Relaxed point defects in Ca4Sb2Te (I-42d)

Each is one defect in a periodic cell, named by the atoms that it adds and removes. Nearby atoms may have rearranged, and its site needn't be the most stable one. Unless it was free, the lattice is the bulk crystal's, which may come from another functional.

One Te vacancy (Ca32Sb16Te7, charge +2), relaxed in r2SCAN+rVV10:
55
Lattice="0 -9.4394 9.4342 9.4394 0 9.4342 -9.4394 0 9.4342" pbc="T T T"
Ca 0.736 -1.733 3.029
Sb 1.252 -2.392 5.961
Ca -1.626 -0.712 6.523
Ca 4.002 -3.066 7.62
Sb -2.382 -3.46 8.262
Ca -0.755 -6.196 8.914
Ca 0.708 -3.039 8.944
Ca -3.033 -0.71 9.926
Ca 6.209 -0.76 9.961
Sb -3.364 -7.138 10.586
Sb 3.466 -2.362 10.621
Sb -6.075 -2.295 10.589
Ca 3.056 -5.425 11.274
Ca -3.079 -4.002 11.258
Ca 6.382 -4.008 11.273
Te -0.001 -4.677 11.807
Ca 0.72 -1.632 12.353
Ca -0.739 -7.698 12.465
Sb 2.293 -8.225 12.905
Sb -2.382 -1.243 12.915
Sb 7.144 -1.208 12.909
Ca -4.01 -7.784 13.614
Ca 5.395 -7.796 13.599
Ca -5.43 -1.651 13.616
Ca 4.044 -1.637 13.6
Te -4.72 -4.717 14.124
Te 4.72 -4.717 14.123
Ca -7.778 -5.43 14.688
Ca 1.651 -5.397 14.71
Ca -1.66 -4.004 14.687
Ca 7.79 -4.038 14.71
Sb 8.236 -7.134 15.411
Sb -1.248 -7.041 15.398
Sb 1.208 -2.301 15.409
Ca -1.722 -0.735 15.848
Ca 1.625 -8.721 15.956
Te -4.682 -9.433 16.439
Te 4.68 -9.438 16.44
Ca 5.436 -6.392 17.042
Ca 4.005 -3.041 17.045
Ca -4.002 -6.366 17.052
Sb -7.128 -6.054 17.722
Sb 2.383 -5.971 17.698
Sb -2.311 -3.376 17.719
Ca 0.756 -3.236 18.347
Ca -0.706 -6.396 18.379
Te 0 -9.437 18.842
Ca -6.207 -8.673 19.392
Ca 3.033 -8.725 19.359
Sb -3.462 -7.072 20.052
Ca 3.077 -5.432 20.694
Te 0 -4.754 21.24
Ca -0.722 -7.799 21.79
Sb 2.38 -8.188 22.346
Ca 1.722 -8.697 25.28

One Te vacancy (Ca32Sb16Te7, charge +1, atomic moments summing to 0.2 μB), relaxed in r2SCAN+rVV10:
55
Lattice="0 -9.4394 9.4342 9.4394 0 9.4342 -9.4394 0 9.4342" pbc="T T T"
Ca 0.724 -1.687 2.969
Sb 1.245 -2.379 5.933
Ca -1.633 -0.711 6.539
Ca 4.003 -3.067 7.618
Sb -2.373 -3.482 8.264
Ca -0.719 -6.33 8.917
Ca 0.706 -3.066 8.923
Ca -3.061 -0.709 9.949
Ca 6.341 -0.727 9.953
Sb -3.409 -7.112 10.599
Sb 3.489 -2.352 10.619
Sb -6.03 -2.321 10.602
Ca 3.067 -5.427 11.268
Ca -3.071 -4.003 11.261
Ca 6.372 -4.006 11.266
Te 0.002 -4.704 11.783
Ca 0.721 -1.643 12.338
Ca -0.725 -7.746 12.405
Sb 2.318 -8.214 12.943
Sb -2.369 -1.239 12.949
Sb 7.12 -1.218 12.946
Ca -4.008 -7.788 13.618
Ca 5.41 -7.795 13.609
Ca -5.432 -1.644 13.619
Ca 4.03 -1.637 13.61
Te -4.716 -4.715 14.127
Te 4.719 -4.716 14.118
Ca -7.784 -5.43 14.686
Ca 1.655 -5.413 14.7
Ca -1.651 -4.004 14.686
Ca 7.786 -4.022 14.699
Sb -1.242 -7.055 15.37
Sb 8.22 -7.105 15.373
Sb 1.224 -2.329 15.371
Ca -1.677 -0.722 15.913
Ca 1.633 -8.722 15.971
Te -4.702 -9.434 16.459
Te 4.701 -9.434 16.459
Ca 5.437 -6.379 17.046
Ca 4.002 -3.053 17.049
Ca -4.003 -6.365 17.05
Sb -7.103 -6.005 17.703
Sb 2.371 -5.948 17.702
Sb -2.337 -3.426 17.7
Ca -0.706 -6.367 18.359
Ca 0.719 -3.103 18.35
Te 0 -9.436 18.842
Ca -6.34 -8.706 19.387
Ca 3.062 -8.725 19.382
Sb -3.486 -7.082 20.05
Ca 3.071 -5.429 20.697
Te -0.003 -4.731 21.218
Ca -0.722 -7.791 21.774
Sb 2.367 -8.192 22.378
Ca 1.677 -8.709 25.344

One Sb vacancy (Ca32Sb15Te8, charge +3), relaxed in r2SCAN+rVV10:
55
Lattice="0 -9.4394 9.4342 9.4394 0 9.4342 -9.4394 0 9.4342" pbc="T T T"
Ca 0.677 -1.729 2.898
Sb 1.237 -2.375 5.901
Ca -1.629 -0.697 6.542
Te 4.732 -0.016 7.069
Ca 3.988 -3.066 7.634
Sb -2.375 -3.512 8.234
Ca -0.669 -6.344 8.925
Ca 0.667 -3.004 8.9
Te 9.356 -0.036 9.385
Ca -3.141 -0.925 9.9
Ca 6.319 -0.665 9.952
Sb -3.469 -7.089 10.615
Sb -6.007 -2.397 10.622
Sb 3.43 -2.301 10.605
Ca 2.872 -5.302 11.31
Ca -3.126 -4.059 11.25
Ca 6.308 -3.788 11.308
Te -0.083 -4.677 11.77
Ca -0.675 -7.796 12.29
Ca 0.713 -1.653 12.331
Sb 2.467 -8.164 12.897
Sb -2.387 -1.085 12.912
Sb 7.083 -1.21 12.981
Ca -3.943 -7.807 13.561
Ca -5.443 -1.638 13.598
Ca 4.007 -1.633 13.618
Ca 5.472 -7.856 13.845
Te 4.776 -4.794 13.947
Te -4.696 -4.701 14.095
Ca 1.678 -5.428 14.686
Ca -1.628 -3.994 14.657
Ca 7.805 -4.02 14.676
Ca -7.738 -5.44 14.754
Sb -1.175 -7.077 15.282
Sb 1.246 -2.369 15.329
Sb 8.261 -7.071 15.378
Ca 1.681 -8.735 15.916
Ca -1.638 -0.718 15.983
Te -4.669 -9.369 16.645
Ca -3.962 -6.299 16.792
Ca 5.498 -6.37 17.097
Ca 3.995 -3.074 17.05
Sb 2.454 -5.944 17.656
Sb -2.399 -3.62 17.731
Sb -6.947 -6.001 17.777
Ca -0.516 -6.312 18.181
Ca 0.703 -3.071 18.326
Te -0.144 -9.329 18.909
Ca -6.577 -8.846 19.354
Ca 3.044 -8.691 19.394
Ca 3.043 -5.446 20.709
Te -0.146 -4.83 21.13
Ca -0.52 -7.83 21.893
Sb 2.439 -8.206 22.447
Ca 1.659 -8.745 25.409

One Sb vacancy (Ca32Sb15Te8, charge -3), relaxed in r2SCAN+rVV10:
55
Lattice="0 -9.4394 9.4342 9.4394 0 9.4342 -9.4394 0 9.4342" pbc="T T T"
Ca 0.712 -1.687 2.924
Sb 1.253 -2.381 5.9
Ca -1.659 -0.688 6.547
Te -4.741 -0.001 7.047
Te 4.738 -0.021 7.002
Ca 4.028 -3.108 7.61
Sb -2.37 -3.454 8.232
Ca -0.715 -6.335 8.89
Ca 0.726 -3.055 8.881
Te 0.051 -0.009 9.377
Te 9.389 -0.003 9.394
Ca -3.108 -0.488 9.943
Ca 6.364 -0.805 10.012
Sb -3.468 -7.094 10.611
Sb 3.488 -2.371 10.633
Sb -5.952 -2.34 10.599
Ca -3.102 -3.937 11.214
Ca 2.98 -5.42 11.29
Ca 6.349 -4.215 11.279
Te -0.049 -4.699 11.771
Ca -0.73 -7.812 12.335
Ca 0.717 -1.628 12.307
Sb -2.338 -1.137 12.913
Sb 2.313 -8.199 12.977
Sb 7.082 -1.272 12.984
Ca 5.447 -7.655 13.278
Ca 4.004 -1.665 13.603
Ca -5.397 -1.598 13.579
Ca -4.018 -7.749 13.682
Te -4.704 -4.676 14.13
Te 4.669 -4.712 14.122
Ca 7.787 -4.037 14.644
Ca 1.627 -5.469 14.713
Ca -7.746 -5.426 14.685
Ca -1.664 -3.988 14.693
Sb -1.256 -7.057 15.344
Sb 8.218 -7.074 15.311
Sb 1.202 -2.372 15.33
Ca 1.656 -8.763 15.994
Ca -1.661 -0.698 15.958
Ca 5.446 -6.395 16.978
Ca 3.996 -3.057 17.03
Ca -3.941 -6.505 17.414
Sb -7.068 -5.962 17.711
Sb 2.411 -5.95 17.696
Sb -2.357 -3.555 17.732
Ca -0.611 -6.396 18.313
Ca 0.716 -3.074 18.357
Ca -6.474 -8.748 19.409
Ca 3.098 -8.74 19.368
Ca 3.106 -5.435 20.717
Te 0.079 -4.704 21.218
Ca -0.639 -7.718 21.722
Sb 2.385 -8.201 22.395
Ca 1.637 -8.735 25.393

One Sb vacancy (Ca32Sb15Te8, charge +1), relaxed in r2SCAN+rVV10:
55
Lattice="0 -9.4394 9.4342 9.4394 0 9.4342 -9.4394 0 9.4342" pbc="T T T"
Ca 0.701 -1.68 2.891
Sb 1.243 -2.369 5.897
Ca -1.635 -0.709 6.539
Te 4.734 -0.005 7.025
Ca 4.007 -3.072 7.609
Sb -2.376 -3.469 8.251
Ca -0.707 -6.352 8.901
Ca 0.698 -3.051 8.89
Ca -3.095 -0.698 9.951
Ca 6.353 -0.721 9.97
Sb -3.477 -7.089 10.616
Sb -5.965 -2.357 10.614
Sb 3.468 -2.35 10.603
Ca -3.098 -4.003 11.246
Ca 2.972 -5.395 11.274
Ca 6.335 -4.025 11.256
Te -0.04 -4.701 11.767
Ca -0.712 -7.788 12.322
Ca 0.711 -1.652 12.318
Sb 2.388 -8.189 12.946
Sb -2.361 -1.162 12.935
Sb 7.078 -1.245 12.974
Ca -3.991 -7.79 13.619
Ca 5.46 -7.789 13.579
Ca -5.429 -1.637 13.611
Ca 4.007 -1.645 13.606
Te 4.738 -4.75 14.047
Te -4.702 -4.713 14.134
Ca -7.766 -5.433 14.706
Ca 1.663 -5.435 14.689
Ca -1.646 -4.007 14.675
Ca 7.793 -4.003 14.681
Sb -1.214 -7.075 15.336
Sb 8.22 -7.066 15.329
Sb 1.241 -2.372 15.323
Ca 1.662 -8.732 15.958
Ca -1.642 -0.707 15.971
Te -4.701 -9.401 16.554
Ca 5.456 -6.381 17.045
Ca -3.966 -6.375 17.093
Ca 4.005 -3.062 17.05
Sb -7.036 -5.975 17.723
Sb 2.406 -5.947 17.682
Sb -2.372 -3.541 17.708
Ca -0.616 -6.348 18.298
Ca 0.713 -3.07 18.328
Te -0.04 -0.01 18.826
Te -0.039 -9.4 18.867
Ca -6.466 -8.765 19.381
Ca 3.073 -8.714 19.395
Ca 3.077 -5.433 20.703
Te -0.034 -4.758 21.177
Ca -0.633 -7.793 21.783
Sb 2.384 -8.21 22.418
Ca 1.644 -8.732 25.402

One Sb vacancy (Ca32Sb15Te8, charge +2, atomic moments summing to 0.2 μB), relaxed in r2SCAN+rVV10:
55
Lattice="0 -9.4394 9.4342 9.4394 0 9.4342 -9.4394 0 9.4342" pbc="T T T"
Ca 0.687 -1.701 2.896
Sb 1.242 -2.371 5.898
Ca -1.63 -0.704 6.538
Te 4.732 -0.006 7.049
Ca 3.996 -3.069 7.621
Sb -2.378 -3.485 8.245
Ca -0.693 -6.347 8.911
Ca 0.683 -3.029 8.893
Ca -3.119 -0.805 9.927
Ca 6.338 -0.693 9.962
Sb -3.473 -7.088 10.615
Sb -5.985 -2.376 10.621
Sb 3.452 -2.329 10.605
Ca -3.112 -4.031 11.247
Ca 2.925 -5.351 11.292
Ca 6.323 -3.91 11.28
Te -0.06 -4.69 11.768
Ca -0.693 -7.794 12.307
Ca 0.714 -1.651 12.326
Sb 2.427 -8.178 12.922
Sb -2.371 -1.139 12.928
Sb 7.077 -1.231 12.977
Ca -3.969 -7.8 13.587
Ca -5.436 -1.638 13.608
Ca 4.006 -1.639 13.612
Ca 5.47 -7.828 13.71
Te 4.757 -4.771 14.004
Te -4.697 -4.712 14.12
Ca -7.754 -5.437 14.731
Ca 1.668 -5.431 14.689
Ca -1.634 -4 14.667
Ca 7.801 -4.01 14.681
Sb -1.196 -7.076 15.309
Sb 1.247 -2.37 15.327
Sb 8.236 -7.069 15.35
Ca 1.67 -8.733 15.937
Ca -1.64 -0.714 15.978
Te -4.685 -9.388 16.59
Ca -3.965 -6.33 16.937
Ca 5.475 -6.373 17.073
Ca 4 -3.068 17.052
Sb 2.427 -5.946 17.67
Sb -2.384 -3.57 17.715
Sb -7 -5.988 17.75
Ca -0.573 -6.33 18.244
Ca 0.709 -3.071 18.326
Te -0.059 -0.02 18.822
Te -0.083 -9.37 18.883
Ca -6.519 -8.805 19.367
Ca 3.06 -8.703 19.397
Ca 3.062 -5.44 20.705
Te -0.082 -4.787 21.156
Ca -0.583 -7.812 21.832
Sb 2.409 -8.207 22.43
Ca 1.65 -8.739 25.402

One Ca vacancy (Ca31Sb16Te8, charge -2), relaxed in r2SCAN+rVV10:
55
Lattice="0 -9.4394 9.4342 9.4394 0 9.4342 -9.4394 0 9.4342" pbc="T T T"
Ca 0.704 -1.658 2.881
Sb 1.234 -2.392 5.883
Ca -1.643 -0.721 6.547
Te -4.722 -0.012 7.035
Te 4.716 -0.009 7.044
Ca 3.99 -3.07 7.609
Sb -2.385 -3.482 8.253
Ca -0.708 -6.373 8.912
Ca 0.702 -3.091 8.909
Te 0.016 -0.072 9.318
Ca -3.032 -0.684 10.014
Ca 6.367 -0.724 9.969
Sb -3.463 -7.094 10.61
Sb -5.958 -2.348 10.6
Sb 3.463 -2.339 10.611
Ca 3.071 -5.431 11.238
Ca -3.095 -4.018 11.258
Ca 6.361 -4.032 11.257
Te 0.008 -4.669 11.767
Ca 0.58 -1.298 12.345
Ca -0.68 -7.751 12.368
Sb 2.408 -8.185 12.983
Sb -2.443 -1.358 13.004
Sb 7.077 -1.225 12.981
Ca -3.994 -7.799 13.615
Ca -5.461 -1.628 13.619
Ca 3.971 -1.621 13.59
Te -4.752 -4.739 14.135
Te 4.728 -4.741 14.103
Ca -7.856 -5.492 14.624
Ca 1.658 -5.435 14.684
Ca -1.667 -4.013 14.683
Ca 7.788 -4.039 14.683
Sb 1.226 -2.362 15.309
Sb -1.21 -7.062 15.392
Sb 8.233 -7.092 15.37
Ca 1.641 -8.745 15.972
Ca -1.65 -0.708 15.967
Ca -4.006 -6.366 17.007
Ca 5.458 -6.405 17.008
Ca 3.998 -3.064 17.042
Sb 2.361 -5.963 17.695
Sb -7.093 -5.941 17.663
Sb -2.381 -3.489 17.695
Ca 0.686 -3.11 18.336
Ca -0.713 -6.489 18.59
Te 0.004 -0.019 18.858
Ca -6.37 -8.715 19.39
Ca 3.06 -8.715 19.415
Sb -3.586 -7.074 19.952
Ca 3.052 -5.431 20.706
Te -0.014 -4.673 21.2
Sb 2.4 -8.169 22.406
Ca -3.667 -7.815 22.906
Ca 1.635 -8.719 25.382

One interstitial Te atom (Ca32Sb16Te9, charge -2), loosely relaxed in r2SCAN+rVV10:
57
Lattice="0 -9.4394 9.4342 9.4394 0 9.4342 -9.4394 0 9.4342" pbc="T T T"
Ca 0.785 -1.778 3.008
Sb 1.19 -2.472 6.005
Ca -1.675 -0.744 6.606
Te -4.716 -0.031 7.002
Te 4.735 -0.02 7.174
Ca 3.986 -3.092 7.615
Sb -2.489 -3.494 8.153
Ca 0.713 -3.122 9.005
Ca -0.685 -6.297 9.081
Ca 6.346 -0.77 9.987
Ca -2.93 -0.901 10.192
Sb -6.059 -2.324 10.607
Sb 3.489 -2.237 10.629
Sb -3.471 -7.183 10.656
Ca 3.687 -5.219 10.881
Ca -3.589 -4.15 11.041
Ca 6.561 -3.999 11.304
Te 1.142 -6.126 11.493
Te -0.893 -3.614 11.509
Ca -0.749 -8.114 12.431
Ca 0.752 -1.39 12.403
Sb 7.102 -1.335 13.008
Sb -2.43 -0.946 13.222
Sb 2.434 -8.665 13.295
Ca 4.028 -1.694 13.644
Ca -4.026 -7.813 13.65
Ca 5.355 -7.79 13.724
Ca -5.356 -1.762 13.711
Te 4.748 -4.747 14.033
Te -4.718 -4.767 14.065
Ca 1.709 -5.59 14.53
Ca -1.668 -3.923 14.56
Ca -7.783 -5.445 14.695
Ca 7.793 -4.052 14.734
Sb -1.226 -7.064 15.317
Sb 1.252 -2.429 15.306
Sb 8.254 -7.036 15.468
Ca 1.646 -8.84 16.133
Ca -1.635 -0.67 16.097
Ca -3.935 -6.448 17.023
Ca 3.955 -3.053 17.03
Ca 5.483 -6.386 17.078
Sb -6.93 -5.976 17.537
Sb 2.39 -5.951 17.669
Sb -2.382 -3.543 17.688
Ca -0.67 -6.411 18.323
Ca 0.687 -3.085 18.304
Te 0.027 -9.431 18.873
Te -0.021 -0.07 18.86
Ca 3.116 -8.681 19.418
Ca -6.496 -8.565 19.676
Sb -3.361 -7.171 20.054
Ca 2.948 -5.47 20.704
Te 0.02 -4.764 21.202
Ca -0.785 -7.739 21.906
Sb 2.344 -8.157 22.434
Ca 1.686 -8.736 25.487

One interstitial Te atom (Ca32Sb16Te9, charge -1, atomic moments summing to 0.5 μB), relaxed in r2SCAN+rVV10:
57
Lattice="0 -9.4394 9.4342 9.4394 0 9.4342 -9.4394 0 9.4342" pbc="T T T"
Ca 0.744 -1.814 2.953
Sb 1.207 -2.44 5.95
Ca -1.673 -0.729 6.559
Te -4.729 -0.003 7.047
Ca 3.979 -3.061 7.612
Sb -2.456 -3.457 8.202
Ca 0.652 -2.999 8.912
Ca -0.625 -6.319 9.14
Ca -3.079 -0.729 10.016
Ca 6.337 -0.73 9.964
Sb -6.028 -2.346 10.595
Sb 3.49 -2.168 10.6
Sb -3.462 -7.103 10.69
Ca 3.608 -5.128 10.876
Ca -3.368 -3.973 11.166
Ca 6.557 -3.993 11.287
Te -0.515 -3.946 11.563
Te 1.291 -6.461 11.732
Ca 0.739 -1.417 12.368
Ca -0.891 -8.177 12.453
Sb 7.056 -1.372 13.01
Sb -2.426 -1.096 13.045
Sb 2.413 -8.724 13.291
Ca 3.994 -1.697 13.637
Ca -4.072 -7.807 13.669
Ca 5.378 -7.826 13.705
Ca -5.362 -1.806 13.663
Te 4.727 -4.766 14.046
Te -4.71 -4.771 14.109
Ca 1.694 -5.527 14.641
Ca -1.636 -3.969 14.58
Ca -7.796 -5.443 14.686
Ca 7.773 -4.064 14.751
Sb -1.241 -7.071 15.33
Sb 1.249 -2.395 15.314
Sb 8.23 -7.068 15.463
Ca -1.647 -0.707 16.01
Ca 1.622 -8.808 16.16
Te 4.74 -9.435 16.569
Ca -3.976 -6.399 17.038
Ca 3.969 -3.071 17.033
Ca 5.49 -6.368 17.108
Sb -7.004 -5.925 17.587
Sb 2.384 -5.948 17.693
Sb -2.387 -3.517 17.673
Ca -0.695 -6.376 18.322
Ca 0.693 -3.09 18.294
Te -0.021 -9.389 18.885
Te -0.024 -0.077 18.853
Ca 3.104 -8.628 19.437
Ca -6.454 -8.63 19.611
Sb -3.42 -7.106 20.07
Ca 3.04 -5.428 20.708
Te 0.032 -4.787 21.192
Ca -0.785 -7.756 21.871
Sb 2.33 -8.158 22.446
Ca 1.651 -8.723 25.488

One interstitial Sb atom (Ca32Sb17Te8, charge +1), relaxed in r2SCAN+rVV10:
57
Lattice="0 -9.4394 9.4342 9.4394 0 9.4342 -9.4394 0 9.4342" pbc="T T T"
Ca 0.727 -1.648 2.845
Sb -2.326 -1.164 3.51
Sb 1.268 -2.339 5.854
Ca -1.588 -0.688 6.466
Te 4.726 -0.051 7.121
Ca 4.011 -3.093 7.604
Sb -2.33 -3.508 8.201
Ca -0.597 -6.368 8.928
Ca 0.726 -3.044 8.855
Ca -3.059 -0.868 9.694
Ca 6.384 -0.688 9.918
Sb -5.985 -2.438 10.542
Sb 3.511 -2.304 10.575
Sb -3.463 -7.112 10.7
Ca 3.092 -5.366 11.21
Ca -3.063 -4.057 11.203
Ca 6.397 -3.813 11.299
Te 0.017 -4.709 11.742
Ca 0.849 -1.613 12.232
Ca -0.752 -7.769 12.295
Sb -2.129 -1.431 12.794
Sb 2.299 -8.055 12.909
Ca -4.015 -7.77 13.621
Ca -5.41 -1.658 13.589
Ca 3.994 -1.478 13.562
Te 4.695 -4.405 14.04
Te -4.715 -4.702 14.083
Ca 5.024 -7.297 14.447
Ca 1.618 -5.353 14.608
Ca 7.812 -3.983 14.65
Ca -7.793 -5.404 14.652
Ca -1.649 -4.038 14.656
Sb -1.199 -7.052 15.291
Sb 1.196 -2.321 15.286
Sb 8.132 -7.045 15.396
Ca 1.64 -8.719 15.935
Ca -1.655 -0.716 15.908
Te -4.712 -9.419 16.426
Ca -4.002 -6.355 16.871
Ca 3.99 -3.053 16.958
Ca 5.553 -6.26 17.355
Sb 2.459 -5.978 17.575
Sb -7.037 -5.947 17.649
Sb -2.369 -3.532 17.677
Ca -0.602 -6.367 18.269
Ca 0.715 -3.081 18.281
Te -0.011 -9.416 18.785
Te 0.006 -0.016 18.804
Ca -6.366 -8.788 19.322
Ca 3.057 -8.715 19.372
Sb -3.364 -6.759 19.85
Ca 3.047 -5.438 20.654
Te 0.007 -4.706 21.194
Sb -4.075 -8.852 21.521
Ca -0.853 -7.73 21.839
Sb 2.303 -8.143 22.374
Ca 1.602 -8.697 25.373

One interstitial Sb atom (Ca32Sb17Te8, charge +3), relaxed in r2SCAN+rVV10:
57
Lattice="0 -9.4394 9.4342 9.4394 0 9.4342 -9.4394 0 9.4342" pbc="T T T"
Ca 0.726 -1.857 2.695
Sb -2.348 -1.209 3.617
Sb 1.322 -2.487 5.836
Ca -1.841 -0.84 6.898
Te 4.84 -0.03 7.065
Ca 4.019 -3.084 7.606
Sb 2.313 -5.921 8.261
Sb -2.426 -3.527 8.278
Ca -0.75 -6.277 8.742
Ca 0.706 -3.059 8.881
Ca 6.358 -0.721 9.93
Ca -3.186 -0.73 10.073
Sb -5.995 -2.341 10.609
Sb 3.558 -2.293 10.647
Ca 3.014 -5.326 11.239
Ca 6.335 -4.099 11.214
Ca -3.142 -4.02 11.275
Te -0.022 -4.57 11.688
Ca -0.825 -7.469 11.878
Ca 0.691 -1.588 12.322
Sb 2.286 -8.162 13.006
Sb -2.386 -1.182 12.984
Ca -4.098 -7.731 13.589
Ca -5.433 -1.692 13.626
Ca 5.498 -7.805 13.698
Ca 3.894 -1.603 13.691
Te -4.763 -4.701 14.134
Te 4.685 -4.705 14.081
Sb -0.124 -9.122 14.271
Ca -1.696 -3.806 14.593
Ca -7.789 -5.506 14.658
Ca 1.576 -5.399 14.735
Ca 7.807 -4.038 14.704
Sb -1.468 -6.8 15.171
Sb 8.188 -7.077 15.295
Sb 1.208 -2.346 15.322
Ca -1.602 -0.695 15.984
Ca 1.915 -8.9 16.364
Te -4.798 -9.432 16.487
Ca 5.378 -6.362 17.025
Ca 3.963 -3.074 17.049
Ca -4.128 -6.377 17.053
Sb 2.317 -5.988 17.691
Sb -2.385 -3.565 17.651
Ca -0.767 -6.387 18.308
Ca 0.667 -3.137 18.259
Te 9.394 -9.435 18.845
Te -0.054 -9.436 18.867
Ca -6.435 -8.718 19.34
Ca 3.099 -8.687 19.543
Sb 5.876 -7.074 20.013
Sb -3.639 -7.131 20.09
Ca 3.019 -5.396 20.697
Te -0.069 -4.788 21.139
Ca -0.756 -7.792 21.742
Sb 2.301 -8.195 22.437
Ca 1.596 -8.713 25.421

One interstitial Sb atom (Ca32Sb17Te8, charge -1), loosely relaxed in r2SCAN+rVV10:
57
Lattice="0 -9.4394 9.4342 9.4394 0 9.4342 -9.4394 0 9.4342" pbc="T T T"
Ca 0.704 -1.625 2.901
Sb 1.134 -2.312 5.925
Ca -1.617 -0.684 6.596
Te -4.679 -0.046 6.972
Te 4.751 -0.019 7.002
Ca 4 -3.103 7.48
Sb -2.36 -3.528 8.364
Ca 0.725 -3.075 8.901
Ca -0.717 -6.371 8.95
Te -0.005 -0.025 9.47
Ca -3.076 -0.798 10.011
Ca 6.395 -0.752 9.953
Sb -5.99 -2.277 10.551
Sb 3.525 -2.345 10.574
Ca 3.103 -5.425 11.197
Ca 6.382 -4.033 11.233
Ca -3.048 -4.147 11.521
Te 0.109 -4.685 11.74
Ca 0.737 -1.617 12.299
Ca -0.859 -7.661 12.485
Sb 2.339 -8.146 12.922
Sb 7.095 -1.305 12.982
Sb -2.331 -1.237 13.029
Ca -4.302 -8.296 13.264
Ca -5.467 -1.415 13.497
Ca 5.422 -7.781 13.615
Ca 3.999 -1.833 13.621
Te -5.391 -4.315 13.877
Te 4.783 -4.762 14.104
Sb -2.987 -5.976 14.255
Ca -7.99 -5.472 14.686
Ca 1.793 -5.461 14.702
Ca 7.768 -3.952 14.762
Ca -1.27 -3.763 14.79
Sb 8.169 -7.05 15.352
Sb 1.39 -2.341 15.354
Sb -0.77 -7.139 15.572
Ca 1.785 -8.791 15.976
Ca -1.641 -0.631 16.026
Ca 5.445 -6.379 17.025
Ca -3.958 -6.454 17.051
Ca 4.065 -3.068 17.102
Sb -7.058 -5.967 17.651
Sb 2.425 -5.943 17.705
Sb -2.35 -3.469 17.689
Ca 0.73 -3.043 18.333
Ca -0.637 -6.344 18.48
Ca -6.367 -8.701 19.362
Ca 3.067 -8.713 19.376
Sb 5.917 -7.163 19.929
Sb -3.479 -7.121 20.051
Ca 3.012 -5.387 20.662
Te -0.037 -4.707 21.208
Ca -0.808 -7.819 21.78
Sb 2.172 -8.219 22.361
Ca 1.702 -8.72 25.402
Te 0 -9.421 28.262

One interstitial Sb atom (Ca32Sb17Te8, charge -3), relaxed in r2SCAN+rVV10:
57
Lattice="0 -9.4394 9.4342 9.4394 0 9.4342 -9.4394 0 9.4342" pbc="T T T"
Ca 0.809 -1.738 2.821
Sb 1.405 -2.419 5.86
Ca -0.936 -0.459 5.995
Sb -3.425 -1.562 6.453
Te 4.807 -0.053 7.013
Ca 3.944 -3.06 7.647
Sb 2.251 -5.774 8.325
Sb -2.325 -3.903 8.431
Ca -0.686 -6.457 8.943
Ca 0.603 -3.072 8.899
Te 0.043 -0.018 9.319
Ca -3.143 -0.752 9.468
Ca 6.377 -0.712 9.877
Sb -5.957 -2.384 10.59
Sb 3.484 -2.351 10.617
Sb -3.562 -7.193 10.759
Ca 6.416 -4.01 11.242
Ca 3.057 -5.396 11.277
Ca -3.082 -4.059 11.29
Te -0.002 -4.747 11.818
Ca -0.791 -7.828 12.284
Ca 0.732 -1.68 12.33
Sb 7.276 -1.311 12.664
Sb -2.358 -1.231 12.838
Sb 2.282 -8.262 13.047
Ca 5.411 -7.834 13.571
Ca 4.044 -1.778 13.631
Ca -5.366 -1.722 13.576
Ca -4.01 -8.053 13.911
Te 4.663 -4.862 14.059
Te -4.716 -4.787 14.127
Ca -1.656 -3.952 14.635
Ca -7.802 -5.477 14.725
Ca 1.599 -5.474 14.682
Ca 7.715 -3.918 14.769
Sb 8.145 -7.074 15.299
Sb -1.258 -6.921 15.328
Sb 1.224 -2.401 15.337
Ca -1.644 -0.722 15.879
Ca 1.894 -8.716 16.089
Te -5.305 -8.74 16.778
Ca -4.022 -6.141 17.133
Ca 3.944 -3.262 17.055
Ca 5.489 -6.476 17.153
Sb 2.385 -6.021 17.716
Sb -2.368 -3.44 17.651
Ca -0.703 -6.418 18.33
Ca 0.681 -3.092 18.335
Te 0.003 -0.025 18.776
Ca 3.079 -8.753 19.514
Ca -6.445 -8.682 19.497
Sb -3.451 -7.101 20.06
Ca 3.099 -5.476 20.743
Te 0.03 -4.795 21.148
Ca -0.735 -7.826 21.744
Sb 2.309 -8.25 22.434
Ca 1.398 -8.693 25.39

One interstitial Sb atom (Ca32Sb17Te8, charge +2, atomic moments summing to 0.5 μB), relaxed in r2SCAN+rVV10:
57
Lattice="0 -9.4394 9.4342 9.4394 0 9.4342 -9.4394 0 9.4342" pbc="T T T"
Ca 0.678 -1.793 2.717
Sb 1.312 -2.487 5.834
Ca -1.813 -0.812 6.85
Te 4.837 -0.029 7.074
Ca 4.009 -3.084 7.597
Sb 2.314 -5.933 8.269
Sb -2.419 -3.512 8.278
Ca -0.757 -6.275 8.748
Ca 0.708 -3.059 8.88
Ca 6.345 -0.734 9.955
Ca -3.176 -0.728 10.057
Sb -6.003 -2.342 10.611
Sb 3.505 -2.309 10.62
Ca 6.319 -4.071 11.236
Ca 3.028 -5.349 11.256
Ca -3.136 -4.021 11.275
Te -0.017 -4.585 11.7
Ca -0.799 -7.504 11.873
Ca 0.689 -1.599 12.316
Sb 2.413 -8.133 13.034
Sb -2.383 -1.185 12.98
Sb 6.984 -1.279 13.051
Ca -4.081 -7.761 13.578
Ca -5.445 -1.675 13.623
Ca 5.507 -7.788 13.681
Ca 3.898 -1.637 13.668
Te -4.764 -4.707 14.13
Te 4.675 -4.713 14.127
Sb -0.094 -9.075 14.216
Ca -1.698 -3.819 14.599
Ca -7.792 -5.503 14.665
Ca 1.582 -5.424 14.73
Ca 7.786 -4.025 14.696
Sb -1.474 -6.806 15.193
Sb 8.196 -7.072 15.296
Sb 1.202 -2.356 15.325
Ca -1.612 -0.696 15.985
Ca 1.902 -8.907 16.346
Te -4.794 -9.435 16.496
Ca -4.123 -6.378 17.048
Ca 5.373 -6.363 17.014
Ca 3.964 -3.072 17.046
Sb 2.311 -5.99 17.704
Sb -2.391 -3.546 17.661
Ca -0.78 -6.379 18.315
Ca 0.667 -3.131 18.274
Te 9.398 -9.433 18.828
Te -0.054 -9.433 18.862
Ca -6.421 -8.71 19.371
Ca 3.091 -8.692 19.536
Sb 5.875 -7.071 20.003
Sb -3.589 -7.116 20.07
Ca 3.015 -5.395 20.709
Te -0.069 -4.765 21.15
Ca -0.749 -7.783 21.735
Sb 2.3 -8.201 22.438
Ca 1.607 -8.723 25.424
